Relaxed crystal structures

Rb2LiRhH6 (P-3m1), relaxed in r2SCAN+rVV10:
{"group": "P-3m1", "cell": {"a": 5.894, "c": 4.854}, "sites": [["Rb", "2d", "1/3", "2/3", 0.2498], ["Li", "1a", 0, 0, 0], ["Rh", "1b", 0, 0, 0.5], ["H", "6i", 0.1334, 0.8666, 0.6999]]}

Rb2NaBiCl6 (Fm-3m), relaxed in r2SCAN+rVV10:
{"group": "Fm-3m", "cell": {"a": 10.683}, "sites": [["Rb", "8c", 0.25, 0.25, 0.25], ["Na", "4b", 0.5, 0.5, 0.5], ["Bi", "4a", 0, 0, 0], ["Cl", "24e", 0.2509, 0, 0]]}

Rb2IrInH6 (Fm-3m), relaxed in r2SCAN+rVV10:
{"group": "Fm-3m", "cell": {"a": 8.334}, "sites": [["Rb", "8c", 0.25, 0.25, 0.25], ["In", "4b", 0.5, 0.5, 0.5], ["Ir", "4a", 0, 0, 0], ["H", "24e", 0.2032, 0, 0]]}

Rb2CaSnF6 (Fm-3m), relaxed in r2SCAN:
{"group": "Fm-3m", "cell": {"a": 9.143}, "sites": [["Rb", "8c", 0.25, 0.25, 0.25], ["Sn", "4b", 0.5, 0.5, 0.5], ["Ca", "4a", 0, 0, 0], ["F", "24e", 0.2432, 0, 0]]}

Rb2InAlF6 (P-1), relaxed in r2SCAN+rVV10:
{"group": "P-1", "cell": {"a": 6.141, "b": 6.148, "c": 6.18, "alpha": 119.56, "beta": 119.45, "gamma": 90}, "sites": [["Rb", "2i", 0.2507, 0.7489, 0.4996], ["In", "1a", 0, 0, 0], ["Al", "1e", 0.5, 0.5, 0], ["F", "2i", 0.2515, 0.3367, 0.9968], ["F", "2i", 0.2953, 0.3031, 0.5897], ["F", "2i", 0.3426, 0.751, 0.0088]]}

Rb2InAlF6 (Cm), relaxed in r2SCAN+rVV10:
{"group": "Cm", "cell": {"a": 10.087, "b": 5.851, "c": 6.645, "beta": 120.42}, "sites": [["Rb", "2a", 0, 0, 0], ["Rb", "2a", 0.2381, 0, 0.7414], ["In", "2a", 0.4734, 0, 0.4413], ["Al", "2a", 0.7372, 0, 0.2555], ["F", "2a", 0.5477, 0, 0.0025], ["F", "2a", 0.9246, 0, 0.5137], ["F", "4b", 0.1724, 0.2829, 0.383], ["F", "4b", 0.2981, 0.2748, 0.1266]]}

Rb2TlInF6 (I4/m), relaxed in r2SCAN+rVV10:
{"group": "I4/m", "cell": {"a": 6.365, "c": 9.465}, "sites": [["Rb", "4d", 0, 0.5, 0.25], ["Tl", "2b", 0, 0, 0.5], ["In", "2a", 0, 0, 0], ["F", "4e", 0, 0, 0.2206], ["F", "8h", 0.2955, 0.1369, 0]]}

Rb2TlBiF6 (R3), relaxed in r2SCAN+rVV10:
{"group": "R3", "cell": {"a": 6.824, "c": 15.288}, "sites": [["Rb", "3a", 0, 0, 0.272], ["Rb", "3a", 0, 0, 0.7781], ["Tl", "3a", 0, 0, 0.0224], ["Bi", "3a", 0, 0, 0.5208], ["F", "9b", 0.4079, 1.0161, 0.2443], ["F", "9b", 0.6383, 0.0808, 0.7603]]}

Rb2LiH2(BH4) (P-4m2), relaxed in r2SCAN:
{"group": "P-4m2", "cell": {"a": 4.387, "c": 7.623}, "sites": [["Rb", "2f", 0.5, 0.5, 0.2496], ["Li", "1a", 0, 0, 0], ["B", "1d", 0, 0, 0.5], ["H", "2g", 0, 0.5, -0.0063], ["H", "4j", 0.2276, 0, 0.5916]]}

Rb2KH2(BH4) (P3m1), relaxed in r2SCAN+rVV10:
{"group": "P3m1", "cell": {"a": 4.441, "c": 10.529}, "sites": [["K", "1a", 0, 0, 0], ["H", "1b", "1/3", "2/3", 0.1425], ["Rb", "1c", "2/3", "1/3", 0.2982], ["B", "1a", 0, 0, 0.5032], ["H", "1a", 0, 0, 0.6196], ["H", "3d", 0.1501, 0.8499, 0.4661], ["Rb", "1b", "1/3", "2/3", 0.7061], ["H", "1c", "2/3", "1/3", 0.8615]]}

Rb2NaH2(BH4) (P3m1), relaxed in r2SCAN+rVV10:
{"group": "P3m1", "cell": {"a": 4.288, "c": 10.301}, "sites": [["Na", "1a", 0, 0, 0], ["H", "1b", "1/3", "2/3", 0.122], ["Rb", "1c", "2/3", "1/3", 0.2862], ["B", "1a", 0, 0, 0.5008], ["H", "1a", 0, 0, 0.6196], ["H", "3d", 0.1553, 0.8447, 0.4637], ["Rb", "1b", "1/3", "2/3", 0.7161], ["H", "1c", "2/3", "1/3", 0.8812]]}

CsRb2H2(BH4) (P3m1), relaxed in r2SCAN+rVV10:
{"group": "P3m1", "cell": {"a": 4.57, "c": 10.931}, "sites": [["Cs", "1a", 0, 0, 0], ["H", "1b", "1/3", "2/3", 0.1666], ["Rb", "1c", "2/3", "1/3", 0.3122], ["B", "1a", 0, 0, 0.5051], ["H", "1a", 0, 0, 0.6172], ["H", "3d", 0.1459, 0.8541, 0.4688], ["Rb", "1b", "1/3", "2/3", 0.6945], ["H", "1c", "2/3", "1/3", 0.8379]]}
